Relaxed structures from a DFT study of N on O's site in amorphous InGaZnO4

They can include metastable forms and reference structures, such as a clean host or a free molecule. Learned potentials proposed many of the starting structures, and made any amorphous part.

A periodic cell (Ga24In24NO95Zn24, charge +1), relaxed in r2SCAN:
168
Lattice="12.9591 0 0 0 12.9591 0 0 0 12.9591" pbc="T T T"
O 7.599 0.464 0.109
O 10.421 0.643 0.211
Zn 1.176 10.177 0.161
O 3.342 5.695 0.334
In 5.357 6.194 0.402
In 10.252 2.685 0.555
Zn 11.304 9.804 0.568
Zn 8.761 8.29 0.805
In 12.001 6.909 0.944
O 0.415 0.961 1.046
O 2.769 9.668 1.105
Zn 11.835 12.72 1.061
O 7.635 6.799 1.203
O 9.621 4.538 1.251
O 12.675 10.99 1.305
O 6.673 2.605 1.492
In 4.313 11.038 1.547
In 2.545 4.187 1.604
O 10.471 8.34 1.562
O 3.418 12.895 1.565
O 6.142 9.611 1.694
O 8.956 11.45 1.71
Ga 7.168 0.887 1.841
Zn 1.565 12.64 1.973
O 3.994 2.774 2.179
O 0.784 7.01 2.209
O 5.555 5.342 2.274
Ga 7.34 10.891 2.304
O 0.612 3.937 2.407
O 6.154 12.385 2.386
O 10.874 2.509 2.599
Ga 5.607 3.558 2.64
In 2.271 8.32 2.565
Ga 3.563 1.171 2.936
O 11.461 6.008 2.939
O 4.168 7.684 2.913
In 12.807 2.017 3.04
Ga 7.662 6.344 3.004
O 8.466 0.969 3.143
O 11.754 12.641 3.128
Ga 0.356 5.556 3.245
Zn 9.873 12.539 3.21
In 10.157 4.346 3.304
Ga 12.594 10.974 3.268
O 1.458 11.24 3.296
O 1.778 1.258 3.481
O 2.841 5.206 3.522
Zn 10.626 7.884 3.617
O 8.134 4.692 3.7
Ga 4.537 6.044 3.786
In 5.504 8.995 3.848
O 4.21 10.693 3.754
O 11.891 9.437 3.939
O 7.148 10.361 4.039
O 6.299 6.975 4.122
O 8.748 7.493 4.095
Zn 5.556 12.087 4.367
O 5.381 3.926 4.459
N 4.35 0.685 4.625
O 1.975 8.841 4.599
Ga 2.478 10.756 4.783
In 8.171 1.083 5.134
O 0.51 5.52 5.068
O 12.833 1.835 5.155
O 9.551 12.093 5.172
Zn 7.134 4.436 5.318
O 3.18 12.956 5.32
Ga 1.637 1.32 5.431
O 10.805 4.127 5.379
In 2.406 4.822 5.611
O 11.278 7.277 5.569
Ga 7.452 7.666 5.575
Zn 8.229 10.708 5.559
O 4.039 6.3 5.675
In 12.902 8.952 5.742
O 0.639 10.983 5.811
O 6.913 12.469 5.825
Ga 11.828 5.534 5.926
In 4.797 2.479 5.972
O 2.669 2.792 5.965
O 5.929 8.764 6.018
O 7.057 2.592 6.068
Zn 11.405 2.418 6.254
In 3.084 8.155 6.329
O 3.322 10.313 6.442
O 8.638 8.978 6.471
O 9.618 1.5 6.636
O 7.099 6.021 6.551
Ga 10.238 8.055 6.892
Ga 10.016 12.593 6.896
O 1.19 8.004 7.143
O 1.441 0.364 7.182
Ga 5.336 6.023 7.337
O 11.399 9.43 7.25
Ga 0.193 11.882 7.304
In 3.418 12.201 7.415
O 4.77 1.006 7.543
O 4.814 4.207 7.489
Ga 6.355 12.824 7.546
O 2.117 5.182 7.71
O 12.21 5.532 7.713
O 11.626 12.819 7.65
Zn 8.067 2.425 7.759
O 4.312 7.511 7.973
In 5.463 9.409 8.031
O 8.851 11.722 8.031
O 12.477 2.514 8.122
O 5.333 11.444 8.073
O 9.63 6.895 8.156
Zn 8.092 5.747 8.438
Zn 8.669 9.814 8.387
Zn 1.39 1.758 8.574
In 0.866 6.626 8.635
O 7.183 0.965 8.724
Ga 3.353 4.247 8.664
O 8.388 3.887 8.865
Ga 12.229 4.139 8.873
O 0.191 11.048 9.009
O 6.239 6.135 9.134
Zn 11.914 9.559 9.115
Zn 11.655 1.046 9.249
O 7.129 9.103 9.229
O 2.947 2.574 9.285
O 2.75 12.361 9.37
Zn 8.615 0.015 9.628
In 4.829 1.575 9.614
O 9.912 1.466 9.828
O 12.323 7.724 9.8
O 4.188 9.467 9.795
O 9.998 9.302 9.856
O 10.836 4.475 10.072
In 10.353 7.038 10.137
In 4.049 7.431 10.131
Ga 9.424 3.214 10.216
O 0.488 4.683 10.169
O 3.88 5.204 10.206
Ga 1.135 12.06 10.213
O 0.374 0.834 10.383
Zn 5.926 4.699 10.4
O 2.014 7.106 10.429
Zn 7.064 7.635 10.454
O 5.925 2.835 10.743
O 8.492 6.409 10.766
In 3.867 11.211 10.819
O 5.03 12.929 10.799
O 8.229 11.809 11.144
Ga 9.084 10.131 11.208
Zn 0.504 7.695 11.435
Ga 12.056 4.851 11.612
In 2.214 5.131 11.577
O 1.848 11.263 11.683
O 5.455 7.62 11.786
O 8.807 3.26 11.948
Zn 6.41 12.422 11.919
In 0.658 1.972 12.207
O 10.783 6.219 12.186
O 7.983 9.048 12.207
O 11.914 3.149 12.304
O 6.566 4.892 12.311
O 10.325 10.903 12.338
Zn 6.82 2.875 12.444
O 0.382 5.891 12.514
O 5.16 10.952 12.525
O 2.123 3.302 12.607
In 8.634 5.413 12.628
Zn 6.062 9.266 12.663
O 12.815 8.709 12.848
Ga 9.156 12.317 12.9

A periodic cell (Ga24In24NO95Zn24, charge +1), relaxed in HSE06:
168
Lattice="12.9591 0 0 0 12.9591 0 0 0 12.9591" pbc="T T T"
O 7.575 0.456 0.122
O 10.402 0.645 0.238
Zn 1.183 10.171 0.157
O 3.355 5.673 0.313
In 5.361 6.166 0.377
In 10.269 2.685 0.546
Zn 11.324 9.807 0.553
Zn 8.772 8.28 0.798
In 12.02 6.918 0.93
O 0.413 0.968 1.053
O 2.749 9.676 1.146
Zn 11.832 12.73 1.083
O 9.613 4.515 1.241
O 7.654 6.786 1.203
O 12.686 10.992 1.305
O 6.658 2.604 1.497
O 10.491 8.334 1.542
In 2.559 4.194 1.594
In 4.298 11.031 1.558
O 3.418 12.885 1.595
O 6.102 9.639 1.702
O 8.921 11.458 1.717
Ga 7.172 0.896 1.855
Zn 1.562 12.654 2.005
O 3.987 2.776 2.174
O 0.79 7.014 2.205
O 5.538 5.352 2.261
Ga 7.31 10.902 2.315
O 0.641 3.948 2.398
O 6.155 12.406 2.416
O 10.911 2.535 2.58
Ga 5.594 3.57 2.63
In 2.268 8.316 2.586
Ga 3.564 1.181 2.944
O 11.47 6.001 2.913
In 12.829 2.052 3.04
Ga 7.674 6.361 3.006
O 4.157 7.708 2.953
O 11.728 12.612 3.127
O 8.463 0.985 3.16
Ga 0.358 5.56 3.231
Zn 9.849 12.524 3.22
In 10.165 4.349 3.287
Ga 12.585 10.965 3.262
O 1.438 11.26 3.33
O 1.78 1.272 3.482
O 2.859 5.207 3.518
Zn 10.635 7.883 3.608
O 8.161 4.719 3.7
Ga 4.539 6.061 3.783
O 4.201 10.699 3.77
In 5.494 9.009 3.868
O 11.901 9.431 3.952
O 7.154 10.333 4.036
O 6.302 6.986 4.11
O 8.75 7.509 4.092
O 5.391 3.918 4.448
Zn 5.532 12.108 4.371
N 4.331 0.707 4.644
O 1.967 8.835 4.609
Ga 2.458 10.736 4.791
O 0.519 5.51 5.05
In 8.16 1.074 5.142
O 12.845 1.845 5.143
O 9.536 12.081 5.181
O 3.189 0.04 5.332
Zn 7.138 4.43 5.296
Ga 1.646 1.34 5.434
O 10.823 4.128 5.356
In 2.415 4.838 5.602
O 11.281 7.264 5.572
Ga 7.452 7.67 5.567
Zn 8.228 10.689 5.553
O 4.033 6.319 5.675
In 12.894 8.956 5.758
O 0.638 10.965 5.845
O 6.901 12.479 5.82
Ga 11.843 5.527 5.915
In 4.798 2.486 5.97
O 2.677 2.816 5.953
O 5.938 8.767 6.024
O 7.056 2.589 6.063
Zn 11.407 2.415 6.239
In 3.076 8.159 6.343
O 3.304 10.315 6.442
O 7.098 6.024 6.536
O 8.646 8.959 6.479
O 9.616 1.49 6.618
Ga 10.239 8.028 6.893
Ga 10.014 12.589 6.893
O 1.187 7.994 7.139
O 1.444 0.369 7.181
Ga 5.343 6.031 7.334
O 11.395 9.4 7.26
Ga 0.195 11.893 7.312
In 3.415 12.202 7.407
O 4.81 4.223 7.478
Ga 6.337 12.832 7.537
O 4.766 1.015 7.553
O 11.626 12.828 7.631
O 2.121 5.193 7.699
O 12.222 5.518 7.701
Zn 8.065 2.414 7.755
O 4.325 7.519 7.976
In 5.475 9.408 8.038
O 5.324 11.435 8.026
O 8.878 11.705 8.035
O 12.48 2.517 8.131
O 9.634 6.891 8.177
Zn 8.102 5.724 8.406
Zn 8.681 9.798 8.393
Zn 1.39 1.759 8.581
In 0.862 6.621 8.625
O 7.195 0.944 8.706
Ga 3.354 4.257 8.65
O 8.412 3.874 8.857
Ga 12.233 4.142 8.874
O 0.164 11.069 9.021
O 6.263 6.121 9.124
Zn 11.905 9.559 9.119
Zn 11.662 1.042 9.245
O 7.129 9.1 9.23
O 2.954 2.585 9.272
O 2.744 12.335 9.355
Zn 8.622 0.001 9.621
In 4.808 1.57 9.623
O 9.92 1.455 9.831
O 12.314 7.713 9.791
O 4.204 9.466 9.8
O 9.992 9.302 9.885
O 10.848 4.455 10.076
In 4.035 7.44 10.128
Ga 9.437 3.202 10.213
O 0.49 4.692 10.164
O 3.876 5.214 10.194
In 10.348 7.049 10.153
Ga 1.137 12.06 10.215
O 0.387 0.834 10.403
Zn 5.916 4.689 10.395
O 2.014 7.103 10.409
Zn 7.055 7.616 10.441
O 5.908 2.823 10.738
O 8.507 6.44 10.816
In 3.859 11.205 10.813
O 5.027 12.91 10.772
Ga 9.074 10.139 11.229
O 8.227 11.815 11.156
Zn 0.492 7.672 11.418
Ga 12.065 4.847 11.609
In 2.216 5.126 11.568
O 1.856 11.248 11.668
O 5.44 7.61 11.786
O 8.816 3.255 11.94
Zn 6.393 12.411 11.922
In 0.661 1.972 12.221
O 10.806 6.212 12.183
O 7.971 9.076 12.235
O 11.928 3.149 12.306
O 6.577 4.883 12.301
Zn 6.829 2.865 12.435
O 10.309 10.909 12.358
O 0.395 5.888 12.507
O 5.129 10.95 12.528
O 2.116 3.305 12.598
In 8.638 5.397 12.631
Zn 6.048 9.267 12.668
O 12.825 8.706 12.83
Ga 9.141 12.322 12.915

A periodic cell (Ga24In24NO95Zn24, net moment 1 μB), relaxed in r2SCAN:
168
Lattice="12.9591 0 0 0 12.9591 0 0 0 12.9591" pbc="T T T"
O 7.598 0.481 0.116
O 10.441 0.637 0.22
Zn 1.187 10.197 0.185
O 3.331 5.764 0.275
In 5.359 6.199 0.358
Zn 11.294 9.815 0.523
In 10.258 2.67 0.576
Zn 8.783 8.295 0.786
In 12.025 6.928 0.955
O 0.451 0.958 1.109
O 2.785 9.697 1.128
Zn 11.851 12.74 1.117
O 9.648 4.531 1.249
O 7.674 6.798 1.188
O 12.652 10.979 1.296
O 6.649 2.579 1.516
In 4.353 11.053 1.55
In 2.519 4.303 1.568
O 10.489 8.352 1.551
O 3.461 12.922 1.585
O 6.098 9.585 1.664
O 8.963 11.427 1.675
Ga 7.136 0.851 1.864
O 3.988 2.916 2.024
Zn 1.627 12.649 2.089
O 5.569 5.398 2.235
O 0.814 7.052 2.224
Ga 7.362 10.813 2.291
O 0.615 3.983 2.401
O 6.192 12.293 2.374
O 10.933 2.514 2.608
Ga 5.602 3.606 2.628
In 2.264 8.413 2.636
Ga 3.64 1.319 2.839
O 11.485 6.021 2.946
Ga 7.664 6.33 2.987
O 4.126 7.705 3.042
O 8.471 0.954 3.127
In 12.882 2.061 3.065
Ga 12.574 10.934 3.241
Zn 9.847 12.497 3.214
O 11.728 12.595 3.154
In 10.181 4.347 3.302
Ga 0.388 5.599 3.265
O 1.434 11.186 3.318
O 1.884 1.285 3.479
O 2.826 5.229 3.532
O 8.138 4.655 3.647
Zn 10.63 7.877 3.625
Ga 4.562 6.028 3.823
O 4.233 10.718 3.784
In 5.512 9.015 3.879
O 7.356 10.081 3.945
O 11.879 9.418 3.961
O 6.325 6.979 4.118
O 8.802 7.383 4.119
N 4.894 1.177 4.253
O 5.371 4.111 4.436
Zn 5.304 12.248 4.371
O 1.94 8.885 4.662
Ga 2.455 10.832 4.899
In 8.076 1.039 5.104
O 0.519 5.504 5.088
O 12.907 1.764 5.156
O 9.473 12.076 5.167
Zn 7.172 4.476 5.287
Ga 1.724 1.182 5.443
O 10.84 4.089 5.368
O 2.99 12.643 5.384
Zn 8.145 10.685 5.543
In 2.408 4.766 5.605
O 11.291 7.26 5.596
Ga 7.484 7.671 5.553
O 4.032 6.276 5.711
In 12.892 8.953 5.772
O 6.809 12.386 5.772
In 4.849 2.561 5.948
O 2.715 2.729 5.928
Ga 11.83 5.515 5.932
O 0.647 10.954 5.921
O 7.084 2.636 6.035
O 5.981 8.785 6.018
Zn 11.442 2.356 6.223
In 3.043 8.095 6.338
O 7.116 6.025 6.544
O 8.659 8.958 6.472
O 9.594 1.48 6.578
O 3.409 10.182 6.558
Ga 10.243 8.04 6.912
Ga 9.967 12.578 6.876
O 1.157 7.957 7.164
O 1.377 0.4 7.282
Ga 5.353 6.026 7.338
O 11.393 9.421 7.274
Ga 0.166 11.906 7.363
In 3.375 12.182 7.426
O 4.756 1.017 7.47
O 4.833 4.205 7.495
Ga 6.318 12.809 7.507
Zn 8.114 2.422 7.711
O 2.097 5.132 7.705
O 12.179 5.504 7.724
O 11.564 12.804 7.66
O 4.313 7.483 7.991
In 5.346 9.451 7.973
O 8.784 11.715 8.006
O 12.438 2.5 8.136
O 9.636 6.875 8.174
O 5.302 11.49 8.171
Zn 8.107 5.718 8.402
Zn 8.594 9.798 8.364
Zn 1.378 1.784 8.629
In 0.836 6.583 8.643
O 7.163 0.976 8.659
Ga 3.366 4.244 8.659
O 8.403 3.866 8.852
Ga 12.18 4.119 8.887
O 6.274 6.097 9.12
Zn 11.883 9.564 9.137
O 0.13 11.077 9.075
O 7.038 9.104 9.183
Zn 11.635 1.027 9.264
O 2.968 2.576 9.295
O 2.729 12.351 9.384
Zn 8.568 0.012 9.598
In 4.869 1.574 9.561
O 9.883 1.445 9.827
O 12.302 7.724 9.812
O 9.947 9.302 9.834
O 4.121 9.476 9.792
O 10.812 4.456 10.106
In 4.028 7.447 10.129
Ga 9.401 3.192 10.231
O 0.458 4.692 10.162
O 3.892 5.209 10.193
In 10.334 7.047 10.159
Ga 1.124 12.072 10.251
O 0.358 0.847 10.421
Zn 5.942 4.682 10.394
O 1.996 7.089 10.416
Zn 7.045 7.622 10.379
O 5.957 2.819 10.727
O 5.006 0.021 10.826
O 8.478 6.436 10.801
In 3.874 11.234 10.81
O 8.21 11.829 11.135
Ga 9.064 10.152 11.192
Zn 0.5 7.697 11.432
In 2.205 5.131 11.54
Ga 12.046 4.848 11.633
O 1.857 11.289 11.714
O 5.461 7.623 11.752
Zn 6.401 12.447 11.923
O 8.802 3.246 11.966
O 10.785 6.225 12.197
O 7.984 9.082 12.218
In 0.658 1.963 12.255
O 11.917 3.145 12.324
O 6.569 4.87 12.31
O 10.33 10.923 12.29
Zn 6.812 2.849 12.46
O 0.383 5.89 12.523
O 5.166 10.963 12.503
O 2.1 3.331 12.598
In 8.636 5.405 12.638
Zn 6.059 9.27 12.639
O 12.828 8.721 12.84
Ga 9.159 12.325 12.899

A periodic cell (Ga24In24NO95Zn24, net moment 1 μB), relaxed in HSE06:
168
Lattice="12.9591 0 0 0 12.9591 0 0 0 12.9591" pbc="T T T"
O 7.575 0.481 0.121
O 10.421 0.64 0.248
Zn 1.196 10.186 0.182
O 3.337 5.746 0.254
In 5.356 6.173 0.333
Zn 11.317 9.82 0.511
In 10.276 2.67 0.568
Zn 8.795 8.285 0.78
In 12.044 6.938 0.943
O 0.446 0.968 1.117
Zn 11.848 12.749 1.138
O 9.642 4.507 1.241
O 7.698 6.784 1.191
O 2.771 9.701 1.166
O 12.668 10.982 1.295
O 6.635 2.582 1.525
O 10.511 8.349 1.532
In 2.532 4.31 1.558
In 4.337 11.049 1.56
O 3.453 12.912 1.598
O 6.07 9.604 1.673
O 8.923 11.436 1.679
Ga 7.136 0.86 1.87
O 3.979 2.916 2.015
Zn 1.619 12.656 2.113
O 5.546 5.408 2.217
O 0.821 7.06 2.224
Ga 7.327 10.829 2.298
O 0.642 3.995 2.394
O 6.178 12.314 2.385
O 10.97 2.535 2.592
Ga 5.585 3.62 2.615
In 2.264 8.411 2.661
Ga 3.637 1.322 2.83
O 11.495 6.015 2.922
Ga 7.685 6.354 2.992
O 8.459 0.962 3.143
In 12.907 2.094 3.065
O 4.116 7.722 3.083
Ga 12.566 10.924 3.236
Zn 9.819 12.478 3.222
O 11.696 12.56 3.151
In 10.196 4.346 3.285
Ga 0.393 5.604 3.253
O 1.414 11.202 3.349
O 1.891 1.294 3.481
O 2.842 5.226 3.529
Zn 10.643 7.876 3.619
O 8.176 4.693 3.655
Ga 4.566 6.037 3.822
O 4.227 10.72 3.789
In 5.501 9.025 3.897
O 7.327 10.099 3.95
O 11.891 9.411 3.975
O 6.329 6.986 4.107
O 8.798 7.426 4.112
N 4.878 1.188 4.26
O 5.379 4.113 4.421
Zn 5.3 12.252 4.374
O 1.932 8.888 4.672
Ga 2.442 10.832 4.913
In 8.074 1.036 5.111
O 12.922 1.765 5.142
O 0.528 5.491 5.07
O 9.463 12.066 5.175
O 10.863 4.087 5.347
Zn 7.174 4.473 5.266
Ga 1.735 1.189 5.446
O 2.979 12.639 5.401
Ga 7.481 7.677 5.549
Zn 8.149 10.672 5.542
In 2.417 4.776 5.596
O 11.289 7.244 5.597
O 4.026 6.288 5.713
In 12.892 8.959 5.786
O 6.807 12.411 5.774
In 4.853 2.569 5.947
O 2.727 2.744 5.91
Ga 11.846 5.507 5.922
O 7.081 2.635 6.026
O 5.987 8.785 6.021
O 0.655 10.939 5.96
Zn 11.45 2.35 6.211
In 3.039 8.097 6.344
O 7.115 6.029 6.532
O 8.665 8.944 6.48
O 9.592 1.472 6.563
O 3.403 10.17 6.56
Ga 10.245 8.018 6.912
Ga 9.964 12.576 6.875
O 1.158 7.939 7.154
O 1.379 0.41 7.288
Ga 5.36 6.032 7.337
O 11.394 9.391 7.28
Ga 0.168 11.921 7.373
In 3.372 12.172 7.423
O 4.75 1.03 7.482
O 4.829 4.217 7.484
Ga 6.299 12.824 7.501
O 11.566 12.818 7.639
Zn 8.109 2.411 7.707
O 2.098 5.134 7.695
O 12.189 5.493 7.713
O 4.324 7.486 7.995
In 5.353 9.447 7.977
O 8.813 11.699 8.013
O 12.44 2.506 8.148
O 5.295 11.482 8.124
O 9.639 6.876 8.194
Zn 8.119 5.697 8.372
Zn 8.601 9.784 8.373
O 7.174 0.961 8.647
Zn 1.376 1.788 8.639
Ga 3.367 4.252 8.647
In 0.833 6.578 8.633
O 8.429 3.854 8.842
Ga 12.181 4.124 8.889
O 6.296 6.079 9.111
Zn 11.874 9.566 9.139
O 0.1 11.102 9.088
O 7.034 9.097 9.178
Zn 11.64 1.024 9.26
O 2.974 2.586 9.286
O 2.721 12.321 9.372
Zn 8.575 -0.001 9.592
In 4.846 1.568 9.571
O 9.89 1.436 9.834
O 12.292 7.715 9.803
O 4.136 9.474 9.796
O 9.941 9.305 9.862
O 10.822 4.439 10.11
In 4.014 7.455 10.125
Ga 9.413 3.181 10.227
O 0.458 4.702 10.158
O 3.885 5.218 10.182
In 10.328 7.06 10.173
Ga 1.123 12.071 10.254
O 0.371 0.847 10.443
Zn 5.93 4.671 10.391
O 1.995 7.084 10.396
Zn 7.035 7.604 10.366
O 5.936 2.807 10.726
In 3.862 11.223 10.81
O 5.005 12.954 10.794
O 8.492 6.47 10.851
O 8.209 11.834 11.147
Ga 9.059 10.16 11.215
Zn 0.487 7.673 11.415
In 2.204 5.127 11.53
Ga 12.052 4.847 11.631
O 1.861 11.271 11.7
O 5.445 7.614 11.751
Zn 6.386 12.432 11.923
O 8.81 3.244 11.958
O 10.807 6.22 12.194
O 7.976 9.112 12.247
In 0.661 1.965 12.27
O 11.931 3.146 12.326
O 6.577 4.863 12.302
O 10.318 10.932 12.312
Zn 6.823 2.84 12.452
O 0.393 5.888 12.518
O 5.138 10.96 12.508
O 2.093 3.335 12.587
In 8.64 5.391 12.643
Zn 6.048 9.269 12.646
O 12.838 8.716 12.824
Ga 9.142 12.332 12.911

A periodic cell (Ga24In24NO95Zn24, charge -1), relaxed in r2SCAN:
168
Lattice="12.9591 0 0 0 12.9591 0 0 0 12.9591" pbc="T T T"
O 7.589 0.407 0.142
O 10.442 0.61 0.217
Zn 1.161 10.207 0.22
O 3.336 5.748 0.302
In 5.372 6.163 0.418
In 10.231 2.64 0.595
Zn 11.262 9.801 0.557
Zn 8.747 8.28 0.806
In 12.013 6.911 0.969
O 0.47 0.943 1.136
O 7.657 6.768 1.196
O 2.768 9.711 1.157
Zn 11.842 12.742 1.163
O 9.609 4.501 1.269
O 12.621 10.964 1.315
O 6.679 2.566 1.487
In 2.542 4.269 1.587
O 10.463 8.318 1.56
In 4.376 11.04 1.569
O 6.088 9.543 1.655
O 8.99 11.359 1.7
O 3.527 12.93 1.654
Ga 7.078 0.82 1.883
O 4.014 2.923 2.033
O 0.805 7.035 2.233
Zn 1.691 12.701 2.152
O 5.633 5.315 2.276
Ga 7.374 10.759 2.299
O 0.625 3.967 2.392
O 6.198 12.211 2.358
O 10.957 2.515 2.608
In 2.274 8.375 2.635
Ga 5.644 3.48 2.754
Ga 3.796 1.329 2.905
O 11.488 5.984 2.948
Ga 7.608 6.249 2.989
O 4.141 7.664 3.015
O 8.477 0.903 3.106
In 12.913 2.055 3.059
O 11.718 12.594 3.172
In 10.159 4.325 3.318
Ga 0.399 5.574 3.272
Ga 12.563 10.934 3.26
O 1.421 11.227 3.344
Zn 9.824 12.461 3.323
O 1.99 1.324 3.507
O 2.802 5.233 3.546
Zn 10.609 7.843 3.633
O 8.099 4.574 3.679
Ga 4.569 5.987 3.838
O 4.231 10.724 3.808
In 5.489 9.005 3.886
O 11.905 9.373 3.938
O 7.389 9.941 3.915
N 5.337 1.392 4.076
O 6.313 6.969 4.138
O 8.801 7.277 4.125
Zn 5.148 12.382 4.404
O 5.321 4.208 4.507
O 1.946 8.883 4.656
In 7.645 1.211 4.918
Ga 2.45 10.822 4.905
O 12.919 1.739 5.137
O 0.51 5.462 5.096
O 9.606 11.777 5.145
Zn 7.14 4.54 5.342
Ga 1.744 1.172 5.44
O 10.83 4.057 5.377
O 3.045 12.628 5.38
Ga 7.475 7.666 5.546
Zn 8.11 10.642 5.503
In 2.416 4.767 5.628
O 11.284 7.226 5.598
O 4.002 6.298 5.73
O 6.806 12.364 5.745
In 12.876 8.936 5.771
In 4.838 2.547 5.914
O 2.719 2.72 5.943
Ga 11.825 5.479 5.942
O 0.628 10.939 5.924
O 5.968 8.794 6.027
Zn 11.37 2.266 6.142
O 7.027 2.754 6.144
O 9.456 1.424 6.375
In 3.032 8.1 6.354
O 8.648 8.909 6.481
O 7.093 6.06 6.589
O 3.382 10.176 6.579
Ga 9.867 12.571 6.754
Ga 10.23 7.998 6.917
O 1.141 7.936 7.163
O 1.37 0.383 7.26
O 11.385 9.373 7.279
Ga 0.095 11.936 7.319
O 4.779 0.981 7.439
Ga 5.327 6.022 7.365
In 3.384 12.17 7.433
O 4.798 4.212 7.512
Ga 6.37 12.758 7.502
O 11.488 12.858 7.544
Zn 8.184 2.366 7.679
O 2.071 5.107 7.727
O 12.17 5.49 7.736
O 4.295 7.481 8.02
In 5.349 9.431 7.996
O 8.723 11.724 7.971
O 12.444 2.483 8.12
O 9.637 6.833 8.187
O 5.313 11.47 8.174
Zn 8.58 9.799 8.344
Zn 8.09 5.692 8.431
Zn 1.378 1.771 8.617
O 7.153 0.969 8.666
Ga 3.347 4.219 8.678
In 0.825 6.572 8.657
O 8.421 3.832 8.828
Ga 12.181 4.093 8.887
O 6.254 6.088 9.149
Zn 11.858 9.564 9.136
O 0.026 11.14 9.057
Zn 11.623 1.003 9.208
O 7.045 9.086 9.198
O 2.984 2.532 9.281
O 2.696 12.302 9.376
In 4.929 1.558 9.522
Zn 8.566 12.947 9.594
O 9.874 1.432 9.783
O 12.295 7.727 9.825
O 9.928 9.292 9.825
O 4.127 9.462 9.821
O 10.816 4.423 10.112
Ga 9.392 3.172 10.227
O 0.452 4.674 10.172
O 3.865 5.19 10.214
In 10.329 7.038 10.164
In 4.023 7.43 10.158
Ga 1.086 12.06 10.24
O 0.34 0.843 10.419
Zn 5.912 4.672 10.412
O 1.984 7.086 10.432
Zn 7.038 7.609 10.409
O 5.954 2.809 10.738
O 4.991 0.011 10.816
O 8.476 6.41 10.796
In 3.847 11.228 10.822
O 8.196 11.806 11.12
Ga 9.037 10.133 11.189
Zn 0.489 7.696 11.449
Ga 12.036 4.825 11.64
In 2.193 5.124 11.569
O 1.811 11.263 11.703
O 5.448 7.587 11.781
Zn 6.392 12.429 11.913
O 8.799 3.226 11.962
O 10.774 6.2 12.204
O 7.964 9.048 12.212
In 0.642 1.946 12.266
O 6.564 4.869 12.304
O 10.306 10.888 12.294
O 11.905 3.131 12.354
Zn 6.785 2.854 12.484
O 0.369 5.88 12.527
O 5.143 10.948 12.501
O 2.088 3.314 12.604
In 8.631 5.383 12.64
Zn 6.032 9.249 12.639
O 12.811 8.709 12.863
Ga 9.153 12.285 12.946
